Relaxed crystal structures

CeCuSb2 (P4/nmm), relaxed in r2SCAN:
{"group": "P4/nmm", "origin": 2, "cell": {"a": 4.358, "c": 10.228}, "sites": [["Ce", "2c", 0.25, 0.25, 0.2495], ["Cu", "2a", 0.75, 0.25, 0], ["Sb", "2b", 0.75, 0.25, 0.5], ["Sb", "2c", 0.25, 0.25, 0.8511]]}

LaMgSb2 (P4/nmm), relaxed in r2SCAN:
{"group": "P4/nmm", "origin": 2, "cell": {"a": 4.48, "c": 11.294}, "sites": [["La", "2c", 0.25, 0.25, 0.2837], ["Mg", "2a", 0.75, 0.25, 0], ["Sb", "2b", 0.75, 0.25, 0.5], ["Sb", "2c", 0.25, 0.25, 0.8339]]}

CaNiSb2 (P4/nmm), relaxed in r2SCAN:
{"group": "P4/nmm", "origin": 2, "cell": {"a": 4.34, "c": 9.937}, "sites": [["Ca", "2c", 0.25, 0.25, 0.2472], ["Ni", "2a", 0.75, 0.25, 0], ["Sb", "2b", 0.75, 0.25, 0.5], ["Sb", "2c", 0.25, 0.25, 0.8713]]}
